Relaxed point defects in SiTe3O12Na2FH (Cm)

Each is one defect in a periodic cell, named by the atoms that it adds and removes. Nearby atoms may have rearranged, and its site needn't be the most stable one. Unless it was free, the lattice is the bulk crystal's, which may come from another functional.

Si in place of one O atom (F4H4Na8O47Si5Te12, charge +2), loosely relaxed in r2SCAN:
80
Lattice="3.778 -7.1445 -5.7963 -3.778 -7.1445 5.7963 -11.6994 0 0.0907" pbc="T T T"
O -4.117 -7.233 -5.39
O -8.257 -7.08 -4.034
O 1.109 -8.568 -3.917
O 0.952 -5.805 -3.945
O -4.818 -9.334 -3.846
O -4.839 -4.992 -3.787
Na -0.975 -9.017 -2.859
Te -3.961 -3.621 -2.86
Te -9.77 -7.118 -2.83
Na -6.744 -8.866 -2.743
Na -0.946 -5.292 -2.727
Na -6.755 -5.395 -2.594
F -5.651 -7.16 -1.867
O -8.947 -5.663 -1.87
F 0.23 -3.579 -1.895
O -3.046 -9.371 -1.842
O -8.758 -8.383 -1.848
O 0.392 -7.187 -1.822
O -3.036 -4.991 -1.842
O -5.464 -10.744 -1.715
O -5.441 -3.574 -1.699
F -0.162 -10.878 -1.432
H -4.898 -7.155 -1.243
H -10.705 -3.56 -1.18
H -10.139 -10.458 -1.074
O -9.292 -10.544 -0.602
O -1.212 -1.316 -0.475
O -1.136 -8.532 -0.36
O -3.654 -7.165 -0.368
O -1.188 -5.969 -0.386
O -6.985 -2.362 -0.352
O -7.093 -11.956 -0.308
O -6.929 -9.368 -0.286
O -7.023 -4.871 -0.321
O -9.508 -3.534 -0.275
O -1.098 -12.899 -0.245
Te -3.084 -12.611 -0.014
Te -2.927 -8.901 0.022
Te -2.9 -5.37 0.027
Si -5.842 -3.613 0.049
Te -2.926 -1.919 0.037
Si -0.065 -0.236 -0.037
Te -8.77 -12.659 0.084
Si -5.901 -10.742 0.062
Te -8.671 -8.816 0.066
Si -11.662 -7.174 0.082
Te -8.781 -5.345 0.063
Te -8.681 -1.778 0.071
Si -0.434 -11.273 0.205
O -2.149 -10.823 0.346
O -4.786 -12.107 0.414
O -10.48 -8.438 0.372
O -10.54 -5.846 0.424
O -4.668 -4.893 0.426
O -2.171 -3.624 0.42
O -4.585 -9.568 0.484
O -8.045 -7.08 0.49
O -4.678 -2.319 0.497
O -10.414 -1.117 0.533
O -6.207 -10.734 1.835
O -12.037 -7.263 1.815
O -6.214 -3.618 1.846
O -8.641 -9.401 1.894
O -2.798 -8.516 1.924
O -2.786 -5.804 1.902
O -8.65 -4.943 1.939
Na -4.838 -5.35 2.782
Na -4.777 -9.154 2.897
Te -7.745 -3.589 2.941
Na -10.617 -8.94 2.976
Te -13.51 -7.149 2.977
Na -10.535 -5.48 3.054
O -6.862 -9.361 3.939
F -9.446 -7.236 3.869
O -12.564 -5.805 3.853
O -6.858 -5.051 3.915
O -12.731 -8.607 3.975
O -3.292 -6.985 4.163
H -8.707 -7.284 4.489
O -7.383 -7.249 5.384

Si in place of one O atom (F4H4Na8O47Si5Te12, charge +4), loosely relaxed in r2SCAN:
80
Lattice="3.778 -7.1445 -5.7963 -3.778 -7.1445 5.7963 -11.6994 0 0.0907" pbc="T T T"
O -8.259 -7.107 -3.959
O -4.84 -9.396 -3.859
O 1.073 -8.615 -3.88
O 0.993 -5.822 -3.924
O -4.814 -4.951 -3.878
Si -4.106 -6.406 -3.109
Na -0.997 -8.999 -2.895
Na -0.954 -5.32 -2.875
Na -7.075 -5.136 -2.941
Na -6.765 -8.787 -2.762
Te -9.79 -7.167 -2.837
F -5.47 -6.798 -2.282
F 0.071 -10.709 -1.951
O -3.293 -5.204 -2.036
F 0.088 -3.634 -1.967
O -3.051 -9.399 -1.861
O -8.851 -8.53 -1.857
O 0.383 -7.196 -1.814
O -8.941 -5.754 -1.846
O -5.475 -3.468 -1.756
O -5.47 -10.768 -1.736
H 0.759 -10.592 -1.293
H 0.808 -3.668 -1.324
O -1.255 -5.951 -0.494
O -1.17 -13.081 -0.424
O -1.156 -8.475 -0.39
O -3.632 -7.229 -0.358
O -7.097 -4.703 -0.426
O -9.574 -3.639 -0.387
O -7.031 -12.113 -0.312
O -9.56 -10.592 -0.336
O -7.032 -9.519 -0.349
O -1.092 -1.358 -0.332
H -4.593 -7.276 -0.185
O -6.967 -2.144 -0.239
Te -8.859 -12.297 -0.12
Si 0.014 -7.17 -0.054
Te -2.92 -12.564 0.008
Si -5.798 -10.728 0.034
Te -2.828 -9.129 0.043
Te -8.719 -8.821 0.026
Te -8.769 -5.415 0.039
Te -8.795 -1.994 0.039
Si -0.016 -0.02 -0.015
Te -2.91 -5.345 0.055
Si -5.834 -3.572 0.065
Te -2.867 -1.819 0.055
O -2.179 -3.622 0.237
O -4.72 -4.966 0.295
O -10.504 -12.953 0.428
O -4.675 -12.02 0.421
O -2.152 -10.842 0.414
O -4.653 -9.429 0.404
O -10.486 -8.392 0.448
O -7.954 -7.114 0.385
O -10.553 -5.857 0.411
O -4.614 -2.371 0.448
O -10.367 -1.158 0.543
O -6.226 -10.73 1.827
O -12.083 -7.133 1.829
O -6.203 -3.654 1.813
O -8.635 -9.264 1.9
O -2.729 -8.618 1.904
O -2.832 -5.815 1.888
O -8.645 -4.975 1.897
Te -7.732 -10.537 2.933
Te -1.884 -7.193 2.858
Na -10.589 -5.468 2.944
Te -7.719 -3.657 2.94
Na -4.702 -9.023 2.987
Na -10.563 -8.713 2.983
Na -4.77 -5.319 3.022
O -6.77 -9.278 3.933
F -9.419 -7.106 3.941
O -12.706 -5.713 3.88
O -6.871 -5.072 3.914
O -12.58 -8.447 4.037
O -3.357 -7.205 4.017
H -8.676 -7.156 4.57
O -7.407 -7.205 5.461

Si in place of one O atom (F4H4Na8O47Si5Te12, charge -2), loosely relaxed in r2SCAN:
80
Lattice="3.778 -7.1445 -5.7963 -3.778 -7.1445 5.7963 -11.6994 0 0.0907" pbc="T T T"
O -4.062 -7.317 -5.443
O -7.764 -6.346 -4.314
O 0.621 -8.414 -3.993
O -4.91 -9.347 -3.878
O -4.755 -5.069 -3.766
O 0.8 -5.543 -3.742
Te 1.811 -7.058 -2.955
Te -3.944 -3.641 -2.85
Na -1.072 -8.946 -2.762
Na -6.755 -8.874 -2.574
Na -0.938 -5.17 -2.544
Na -6.648 -5.564 -2.378
F 0.459 -10.462 -2.124
O -3.164 -9.24 -1.916
O -5.525 -10.685 -1.757
O -8.851 -8.533 -1.766
F -5.526 -7.266 -1.75
O -3.048 -4.999 -1.794
O 0.373 -7.117 -1.726
O -8.912 -5.658 -1.737
O -5.455 -3.718 -1.721
F 0.109 -3.402 -1.658
H -10.478 -10.567 -1.363
H -4.732 -7.199 -1.109
H -10.752 -3.494 -1.005
O -0.192 -12.624 -0.673
O -1.207 -8.387 -0.467
O -7.114 -2.53 -0.496
O -7.072 -12.007 -0.37
O -9.486 -10.7 -0.363
O -3.628 -7.141 -0.314
O -1.174 -5.836 -0.274
O -6.995 -9.458 -0.214
O -6.993 -4.981 -0.168
O -9.578 -3.55 -0.219
O -1.348 -0.909 -0.126
Si -5.879 -10.746 0.037
Te -2.921 -8.965 -0.022
Si -5.893 -3.648 0.043
Te -8.724 -1.807 0.032
Te -3.094 -1.767 0.015
Te -8.744 -12.665 0.086
Te -3.013 -12.558 0.056
Te -8.781 -8.953 0.06
Si -11.689 -7.185 0.091
Te -8.798 -5.423 0.116
Te -2.911 -5.305 0.092
O -4.768 -12.041 0.295
O -2.233 -10.697 0.27
O -4.819 -2.361 0.284
O -4.67 -9.474 0.423
O -2.271 -3.493 0.446
O -10.433 -1.058 0.436
O -10.552 -8.467 0.462
O -8.134 -7.184 0.536
O -10.569 -5.879 0.519
O -4.684 -4.888 0.502
Si -11.676 -11.89 0.921
O -6.186 -10.807 1.846
O -2.752 -8.593 1.843
O -12.085 -7.282 1.816
O -6.268 -3.47 1.792
O -2.821 -5.814 1.932
O -8.65 -9.431 1.952
O -8.701 -4.944 1.956
Na -4.757 -9.114 2.798
Te -1.871 -7.225 2.845
Na -10.693 -9.046 2.904
Te -7.771 -3.569 2.928
Na -4.693 -4.981 2.954
Na -10.593 -5.538 3.055
F -9.582 -7.324 3.81
O -6.857 -4.917 3.843
O -6.75 -9.408 3.931
O -12.735 -8.645 3.931
O -3.433 -7.446 3.911
O -12.689 -5.858 3.855
H -8.767 -7.345 4.453
O -7.666 -7.291 5.21
Si -3.734 -7.16 5.586

Si in place of one O atom (F4H4Na8O47Si5Te12, charge +3, atomic moments summing to 0.6 μB), loosely relaxed in r2SCAN:
80
Lattice="3.778 -7.1445 -5.7963 -3.778 -7.1445 5.7963 -11.6994 0 0.0907" pbc="T T T"
O -4.797 -9.29 -3.874
O 0.974 -8.538 -3.912
O -8.301 -7.146 -3.945
O 0.985 -5.807 -3.935
O -4.661 -5.167 -3.685
Na -7.134 -5.127 -3.112
Te 1.884 -7.166 -2.921
Na -0.892 -9.124 -2.777
Na -6.846 -8.852 -2.832
Na -0.887 -5.225 -2.824
Si -4.137 -6.376 -2.528
F -5.642 -6.836 -2.145
O -3.028 -9.37 -1.904
O -8.953 -8.628 -1.9
O -8.947 -5.746 -1.864
O -3.185 -5.087 -1.877
F 0.21 -3.563 -1.913
F 0.269 -10.776 -1.819
O -5.466 -10.726 -1.805
O 0.363 -7.153 -1.801
O -5.473 -3.538 -1.799
H -10.742 -3.594 -1.186
H -10.713 -10.831 -1.06
O -3.713 -7.108 -0.601
O -1.196 -13.047 -0.423
O -6.978 -12.017 -0.367
O -7.008 -9.454 -0.378
O -1.205 -8.418 -0.447
O -1.225 -5.892 -0.426
O -7.033 -4.807 -0.401
O -6.993 -2.23 -0.368
O -1.164 -1.273 -0.381
O -9.491 -3.604 -0.333
O -9.424 -10.843 -0.18
H -4.612 -7.204 -0.216
Si -0.01 -14.271 -0.012
Te -8.714 -12.72 -0.048
Te -2.929 -12.53 -0.004
Si -5.846 -10.732 -0.035
Te -2.851 -9.122 -0.004
Te -8.774 -8.967 -0.022
Te -8.748 -5.434 0.028
Si -5.856 -3.565 0.026
Te -8.793 -1.854 0.01
Te -2.918 -1.752 0.024
Si -11.672 -7.181 0.053
Te -2.844 -5.216 0.139
O -4.682 -9.379 0.323
O -8.059 -7.192 0.333
O -4.674 -4.905 0.328
O -10.578 -12.986 0.429
O -4.653 -11.955 0.411
O -2.152 -10.801 0.424
O -10.54 -8.502 0.399
O -10.529 -5.885 0.434
O -2.144 -3.511 0.361
O -4.65 -2.33 0.381
O -10.528 -1.285 0.464
O -6.22 -10.712 1.809
O -2.844 -8.478 1.799
O -12.091 -7.181 1.793
O -6.197 -3.599 1.781
O -8.646 -9.277 1.892
O -2.847 -5.792 1.91
O -8.612 -4.978 1.888
Te -1.88 -7.185 2.85
Te -7.739 -10.564 2.888
Na -10.598 -5.411 2.928
Te -7.721 -3.612 2.89
Na -4.69 -9.006 3.025
Na -10.591 -8.754 2.961
Na -4.727 -5.278 3.09
O -12.701 -5.733 3.827
O -6.777 -9.328 3.924
O -12.69 -8.592 3.898
F -9.495 -7.101 3.924
O -6.85 -4.993 3.902
O -3.378 -7.188 3.985
H -8.733 -7.12 4.536
O -7.457 -7.155 5.397

Si in place of one O atom (F4H4Na8O47Si5Te12, charge +5, atomic moments summing to 0.5 μB), loosely relaxed in r2SCAN:
80
Lattice="3.778 -7.1445 -5.7963 -3.778 -7.1445 5.7963 -11.6994 0 0.0907" pbc="T T T"
O -8.253 -7.106 -3.973
O -4.799 -9.349 -3.879
O 1.063 -8.597 -3.883
O 1.008 -5.802 -3.931
O -4.763 -5.104 -3.852
Na -7.173 -5.033 -3.047
Na -0.986 -9.007 -2.899
Te 1.914 -7.156 -2.935
Na -0.936 -5.321 -2.873
Na -6.807 -8.863 -2.828
Si -4.211 -6.325 -2.792
F -5.593 -6.821 -2.154
F 0.04 -10.72 -1.952
O -3.277 -5.179 -1.964
F 0.067 -3.627 -1.969
O -3.061 -9.369 -1.879
O -8.848 -8.529 -1.873
O -5.478 -10.763 -1.756
O 0.387 -7.176 -1.819
O -8.919 -5.762 -1.847
O -5.461 -3.526 -1.798
H 0.701 -10.588 -1.275
H 0.778 -3.685 -1.322
O -1.246 -5.935 -0.47
O -1.168 -13.082 -0.439
O -7.044 -9.55 -0.357
O -1.157 -8.464 -0.408
O -3.646 -7.195 -0.404
O -7.09 -4.692 -0.42
O -9.597 -3.669 -0.38
O -7.038 -12.157 -0.277
O -9.567 -10.585 -0.341
O -6.96 -2.144 -0.26
O -1.078 -1.362 -0.332
Te -8.873 -12.286 -0.145
H -4.579 -7.259 -0.113
Si 0.022 -7.169 -0.058
Te -2.914 -12.557 -0.002
Si -5.785 -10.723 0.01
Te -2.825 -9.125 0.023
Te -8.717 -8.814 0.003
Te -8.755 -5.431 0.038
Te -8.797 -2.037 0.005
Te -2.877 -5.315 0.13
Si -5.827 -3.574 0.08
Te -2.859 -1.804 0.055
O -4.7 -4.959 0.316
O -2.155 -3.597 0.281
O -10.513 -12.916 0.416
O -4.676 -12.012 0.406
O -2.149 -10.833 0.4
O -4.657 -9.417 0.384
O -10.483 -8.4 0.434
O -7.934 -7.126 0.4
O -10.536 -5.874 0.421
O -4.611 -2.364 0.411
O -10.297 -1.098 0.536
O -6.216 -10.745 1.833
O -12.084 -7.147 1.825
O -6.192 -3.638 1.814
O -8.66 -9.307 1.872
O -2.757 -8.599 1.876
O -2.826 -5.818 1.936
O -8.641 -4.952 1.886
Te -7.715 -10.518 2.92
Te -1.874 -7.228 2.861
Na -10.575 -5.484 2.928
Te -7.715 -3.641 2.931
Na -4.696 -9.012 2.988
Na -10.554 -8.696 2.964
Na -4.79 -5.339 3.019
O -6.758 -9.279 3.93
F -9.393 -7.109 3.908
O -12.67 -5.769 3.891
O -6.873 -5.055 3.909
O -12.591 -8.524 3.995
O -3.342 -7.221 4.023
H -8.657 -7.154 4.544
O -7.4 -7.198 5.451
Si -3.793 -7.163 5.771

Si in place of one Na atom (F4H4Na7O48Si5Te12, charge +3), loosely relaxed in r2SCAN:
80
Lattice="3.778 -7.1445 -5.7963 -3.778 -7.1445 5.7963 -11.6994 0 0.0907" pbc="T T T"
O -4.256 -7.194 -5.457
O -8.25 -7.242 -4.014
O -4.846 -9.34 -3.871
O 0.964 -8.49 -3.939
O 1.104 -5.708 -3.889
O -4.791 -5.118 -3.929
Te 1.957 -7.174 -3.006
Na -6.852 -8.851 -2.891
Na -0.954 -5.269 -2.853
Te -3.992 -10.668 -2.784
Na -0.947 -8.987 -2.737
O -5.799 -3.966 -1.997
F 0.212 -10.693 -1.934
O -3.137 -9.226 -1.857
O -8.87 -8.509 -1.858
F -5.93 -6.645 -1.919
O -8.376 -5.644 -1.862
O -3.152 -5.014 -1.875
F 0.149 -3.558 -1.93
O 0.544 -6.989 -1.776
O -5.523 -10.682 -1.724
Si -6.725 -5.289 -1.69
H -10.735 -10.733 -1.209
H -10.819 -3.57 -1.208
H -4.428 -7.106 -0.896
O -1.205 -8.371 -0.466
O -1.205 -1.291 -0.499
O -1.178 -13.043 -0.417
O -7.026 -11.988 -0.361
O -9.479 -10.746 -0.378
O -1.192 -5.863 -0.436
O -7.024 -9.395 -0.283
O -3.656 -7.104 -0.301
O -9.45 -3.632 -0.334
O -7.024 -2.433 -0.312
O -6.948 -4.926 -0.082
Te -8.764 -12.569 -0.001
Te -2.899 -12.49 0.01
Te -8.802 -8.961 0.036
Te -2.885 -9.027 0.042
Si -0.025 -7.155 -0.007
Te -2.871 -5.235 0.036
Te -8.758 -1.782 0.035
Te -2.933 -1.771 -0.03
Si -5.858 -10.725 0.051
Te -8.867 -5.385 0.201
O -10.523 -13.048 0.347
O -2.151 -10.738 0.348
O -4.672 -4.744 0.345
O -4.656 -12.008 0.424
O -4.674 -9.43 0.411
O -10.557 -8.449 0.406
O -8.144 -7.14 0.438
O -2.208 -3.507 0.398
Si -5.818 -3.447 0.358
O -4.716 -2.192 0.386
O -10.545 -1.36 0.378
O -10.618 -5.821 0.515
O -6.216 -10.739 1.812
O -12.087 -7.187 1.821
O -8.718 -9.435 1.921
O -2.776 -8.544 1.869
O -2.798 -5.768 1.858
O -8.612 -4.95 2.005
O -6.181 -3.522 1.977
Te -7.782 -10.832 2.823
Na -4.814 -9.019 2.928
Na -10.674 -8.882 2.91
Te -1.88 -7.167 2.862
Na -10.555 -5.481 3.14
Na -4.708 -5.28 3.087
O -7.076 -9.411 3.919
O -12.692 -8.599 3.932
F -9.466 -7.25 3.911
O -3.414 -7.177 3.941
O -12.681 -5.765 3.899
O -6.868 -4.939 3.932
H -8.719 -7.192 4.538
O -7.421 -7.137 5.399
Si -3.765 -7.169 5.707

Si in place of one H atom (F4H3Na8O48Si5Te12, charge +3), loosely relaxed in r2SCAN:
80
Lattice="3.778 -7.1445 -5.7963 -3.778 -7.1445 5.7963 -11.6994 0 0.0907" pbc="T T T"
O -4.273 -7.038 -5.381
O -8.266 -7.093 -3.959
O -4.87 -9.272 -3.872
O 1.093 -8.561 -3.874
O 0.963 -5.787 -3.925
O -4.88 -4.904 -3.875
Na -7.351 -9.332 -3.467
Na -0.932 -8.97 -2.873
Te -9.762 -7.112 -2.821
Te -3.968 -3.592 -2.818
Na -6.755 -5.577 -2.723
Na -0.958 -5.323 -2.692
F 0.227 -10.671 -1.926
F -5.801 -7.604 -1.922
O -3.183 -5.089 -1.868
F 0.217 -3.618 -1.886
O -8.776 -8.482 -1.811
O 0.434 -7.145 -1.775
O -8.908 -5.681 -1.846
O -5.491 -10.33 -1.7
O -3.405 -9.142 -1.743
O -5.494 -3.541 -1.734
H -10.721 -10.612 -1.224
H -10.712 -3.539 -1.189
Si -5.185 -8.706 -0.957
O -1.197 -13.043 -0.469
O -7.068 -11.857 -0.394
O -1.036 -8.517 -0.428
O -1.31 -6.03 -0.443
O -9.375 -10.593 -0.347
O -7.046 -4.771 -0.262
O -9.471 -3.48 -0.327
O -6.965 -2.213 -0.282
O -1.115 -1.321 -0.34
O -3.825 -7.38 -0.211
O -6.748 -9.229 -0.136
Te -2.921 -12.568 -0.003
Te -8.806 -12.451 0.049
Te -2.989 -5.371 0.026
Te -8.804 -5.283 0.044
Si -5.84 -3.522 0.047
Te -2.859 -1.849 0.047
Te -8.707 -1.673 0.048
Te -8.712 -8.796 0.093
Si -11.656 -7.108 0.083
Te -2.688 -9 0.166
O -4.71 -12.1 0.318
Si -5.872 -10.894 0.253
O -10.579 -12.887 0.395
O -2.195 -10.789 0.375
O -4.604 -9.527 0.446
O -10.589 -5.742 0.421
O -4.741 -4.888 0.429
O -2.208 -3.644 0.382
O -4.628 -2.301 0.444
O -10.478 -1.197 0.408
O -10.461 -8.334 0.514
O -8.052 -7.036 0.456
O -12.08 -7.109 1.833
O -6.176 -10.85 1.911
O -8.498 -9.299 1.926
O -2.845 -5.834 1.872
O -6.171 -3.471 1.884
O -2.66 -8.631 1.995
O -8.735 -4.869 1.973
Te -7.742 -3.531 2.863
Na -10.556 -8.888 2.995
Te -13.553 -7.103 3
Na -10.597 -5.631 3.018
Na -4.746 -5.231 3.006
Na -4.666 -9.014 3.132
O -6.792 -9.387 3.945
F -9.406 -7.203 3.94
O -12.713 -5.646 3.935
O -6.918 -4.888 3.931
O -12.596 -8.457 3.965
O -3.386 -7.148 3.992
H -8.649 -7.226 4.563
O -7.382 -7.197 5.399
Si -3.762 -7.105 5.76

Si in place of one Te atom (F4H4Na8O48Si5Te11, charge -2), loosely relaxed in r2SCAN:
80
Lattice="3.778 -7.1445 -5.7963 -3.778 -7.1445 5.7963 -11.6994 0 0.0907" pbc="T T T"
Si -7.994 -7.144 -5.545
O -4.325 -7.145 -5.338
O 1.033 -8.443 -3.863
O -8.433 -7.143 -3.893
O 1.033 -5.841 -3.862
O -4.861 -9.365 -3.838
O -4.861 -4.924 -3.84
Si 1.881 -7.144 -2.901
Na -6.904 -8.777 -2.807
Na -6.904 -5.512 -2.806
Na -0.848 -8.987 -2.74
Na -0.849 -5.301 -2.742
F 0.232 -10.748 -1.893
O -3.058 -9.352 -1.898
O -8.976 -8.466 -1.861
F -5.617 -7.144 -1.881
O -8.976 -5.826 -1.858
O -3.057 -4.939 -1.9
F 0.231 -3.54 -1.895
O 0.503 -7.145 -1.799
O -5.487 -10.785 -1.749
O -5.488 -3.505 -1.75
H -4.848 -7.144 -1.255
H -10.681 -10.736 -1.182
H -10.682 -3.553 -1.185
O -1.181 -13.015 -0.387
O -7.046 -9.469 -0.395
O -1.177 -8.421 -0.423
O -3.616 -7.145 -0.415
O -1.178 -5.868 -0.425
O -7.045 -4.82 -0.393
O -1.18 -1.273 -0.387
O -7.028 -12.015 -0.281
O -9.498 -10.727 -0.348
O -9.5 -3.562 -0.35
O -7.027 -2.273 -0.28
Si 0.05 -7.144 -0.138
Si -5.859 -10.714 0.041
Te -2.914 -8.962 -0.002
Te -8.788 -8.876 -0.037
Te -8.788 -5.409 -0.035
Te -2.914 -5.327 -0.002
Si -5.86 -3.574 0.042
Te -8.789 -12.519 0.088
Te -2.911 -12.508 0.134
Te -8.788 -1.772 0.088
Te -2.912 -1.779 0.134
O -4.703 -9.395 0.344
O -4.702 -4.891 0.341
O -2.227 -10.709 0.424
O -8.068 -7.143 0.441
O -2.229 -3.578 0.424
O -10.553 -12.994 0.526
O -4.686 -11.981 0.472
O -10.546 -8.436 0.484
O -10.548 -5.851 0.485
O -4.687 -2.305 0.471
O -10.55 -1.291 0.526
O -6.214 -10.638 1.823
O -6.211 -3.648 1.824
O -8.625 -9.32 1.883
O -2.811 -8.517 1.873
O -12.096 -7.143 1.86
O -2.81 -5.769 1.875
O -8.625 -4.968 1.884
Te -7.738 -10.655 2.935
Te -1.895 -7.144 2.891
Te -7.737 -3.635 2.934
Na -10.573 -8.797 3
Na -10.573 -5.492 3.002
Na -4.739 -9.009 3.07
Na -4.738 -5.278 3.072
O -6.866 -9.294 3.978
O -12.697 -8.552 3.978
F -9.381 -7.145 3.954
O -3.385 -7.145 4.024
O -12.696 -5.74 3.98
O -6.866 -4.997 3.976
H -8.597 -7.145 4.589
O -7.438 -7.144 5.44

Si in place of one Te atom (F4H4Na8O48Si5Te11, charge -1, atomic moments summing to 0.9 μB), loosely relaxed in r2SCAN:
80
Lattice="3.778 -7.1445 -5.7963 -3.778 -7.1445 5.7963 -11.6994 0 0.0907" pbc="T T T"
Si -7.963 -7.143 -5.627
O -4.332 -7.144 -5.328
O 1.077 -8.44 -3.855
O -8.415 -7.146 -3.903
O 1.073 -5.849 -3.857
O -4.869 -9.373 -3.838
O -4.869 -4.914 -3.838
Si 1.878 -7.144 -2.899
Na -0.88 -9.021 -2.78
Na -6.874 -8.811 -2.774
Na -6.871 -5.479 -2.774
Na -0.88 -5.271 -2.783
F 0.228 -10.743 -1.903
O -3.055 -9.357 -1.898
O -9.007 -8.456 -1.868
F -5.626 -7.145 -1.879
O -9.01 -5.833 -1.869
O -3.054 -4.934 -1.9
F 0.227 -3.546 -1.906
O 0.487 -7.142 -1.796
O -5.482 -10.79 -1.74
O -5.482 -3.499 -1.74
H -4.858 -7.145 -1.256
H -10.691 -10.733 -1.19
H -10.692 -3.557 -1.194
O -1.177 -13.013 -0.378
O -9.497 -10.721 -0.351
O -7.052 -9.466 -0.407
O -1.171 -8.421 -0.422
O -3.612 -7.143 -0.416
O -1.172 -5.866 -0.421
O -7.051 -4.825 -0.408
O -9.495 -3.568 -0.356
O -1.176 -1.275 -0.376
O -7.025 -12.015 -0.28
O -7.025 -2.274 -0.28
Si 0.024 -7.144 -0.074
Si -5.858 -10.714 0.044
Te -2.916 -8.959 -0.005
Te -8.786 -8.879 -0.02
Te -8.786 -5.408 -0.018
Te -2.916 -5.327 -0.004
Si -5.858 -3.573 0.044
Te -8.784 -12.517 0.093
Te -2.912 -12.502 0.119
Te -8.783 -1.771 0.092
Te -2.913 -1.787 0.117
O -4.702 -9.396 0.348
O -4.702 -4.889 0.347
O -2.226 -10.711 0.424
O -8.066 -7.143 0.422
O -2.227 -3.576 0.428
O -10.558 -12.994 0.517
O -4.678 -11.984 0.491
O -10.548 -8.436 0.47
O -10.551 -5.848 0.469
O -4.681 -2.299 0.493
O -10.555 -1.294 0.514
O -6.218 -10.634 1.82
O -6.219 -3.652 1.82
O -8.626 -9.312 1.89
O -2.801 -8.517 1.874
O -12.087 -7.142 1.861
O -2.802 -5.77 1.876
O -8.628 -4.976 1.889
Te -7.737 -10.651 2.938
Te -1.892 -7.144 2.889
Te -7.738 -3.637 2.937
Na -10.573 -8.8 3.019
Na -10.572 -5.489 3.023
Na -4.739 -9.012 3.054
Na -4.74 -5.277 3.057
O -6.864 -9.285 3.974
O -12.7 -8.547 3.981
F -9.384 -7.146 3.963
O -3.391 -7.145 4.023
O -12.702 -5.743 3.984
O -6.866 -5.004 3.972
H -8.611 -7.146 4.596
O -7.431 -7.145 5.464

Te in place of one F atom (F3H4Na8O48Si4Te13, charge +3), loosely relaxed in r2SCAN:
80
Lattice="3.778 -7.1445 -5.7963 -3.778 -7.1445 5.7963 -11.6994 0 0.0907" pbc="T T T"
Si 3.761 -7.144 -5.794
O -4.376 -7.144 -5.256
O -4.735 -9.23 -3.852
O 0.99 -8.525 -3.895
O -8.284 -7.144 -3.931
O 0.991 -5.765 -3.895
O -4.735 -5.058 -3.854
Te -4.057 -7.142 -3.159
Na -6.983 -9.042 -2.934
Te 1.884 -7.146 -2.905
Na -6.986 -5.246 -2.933
Na -0.964 -9.01 -2.825
Na -0.964 -5.279 -2.827
F 0.144 -10.692 -1.894
O -3.116 -9.3 -1.867
O -3.119 -4.993 -1.869
F 0.142 -3.598 -1.894
O -5.484 -10.709 -1.771
O -8.926 -8.549 -1.839
O 0.366 -7.145 -1.783
O -8.927 -5.745 -1.836
O -5.485 -3.582 -1.772
H -10.825 -10.67 -1.165
H -10.825 -3.619 -1.165
O -1.179 -13.025 -0.378
O -7.03 -9.445 -0.355
O -1.213 -8.408 -0.402
O -3.656 -7.145 -0.374
O -1.215 -5.882 -0.404
O -7.029 -4.847 -0.357
O -1.178 -1.265 -0.377
O -7.028 -12.008 -0.333
O -9.513 -10.687 -0.315
O -9.513 -3.603 -0.317
O -7.028 -2.282 -0.333
H -4.606 -7.146 -0.108
Te -2.925 -12.521 0.035
Te -8.806 -12.438 -0.018
Si -5.855 -10.707 0.033
Si 0.006 -7.144 -0.018
Si -5.855 -3.582 0.033
Te -8.806 -1.852 -0.019
Te -2.925 -1.769 0.036
Te -2.874 -9.063 0.068
Te -8.765 -8.882 0.051
Te -8.765 -5.408 0.051
Te -2.874 -5.227 0.068
O -4.673 -11.967 0.404
O -2.174 -10.773 0.396
O -4.692 -9.382 0.389
O -8.046 -7.144 0.447
O -4.69 -4.905 0.387
O -2.174 -3.517 0.396
O -4.674 -2.321 0.404
O -10.525 -12.979 0.465
O -10.537 -8.433 0.45
O -10.54 -5.852 0.452
O -10.523 -1.309 0.462
O -6.217 -10.7 1.826
O -12.088 -7.143 1.843
O -6.216 -3.589 1.825
O -8.667 -9.38 1.912
O -2.803 -8.535 1.903
O -2.803 -5.753 1.904
O -8.668 -4.907 1.91
Te -1.894 -7.145 2.868
Te -7.717 -10.652 2.952
Na -10.58 -8.796 2.993
Na -10.58 -5.493 2.995
Te -7.716 -3.637 2.952
Na -4.732 -9.015 3.05
Na -4.732 -5.274 3.051
O -6.841 -9.286 3.933
O -12.664 -8.528 3.941
F -9.436 -7.146 3.929
O -12.664 -5.766 3.944
O -6.843 -5.008 3.93
O -3.376 -7.145 4.018
H -8.694 -7.146 4.566
O -7.45 -7.145 5.45
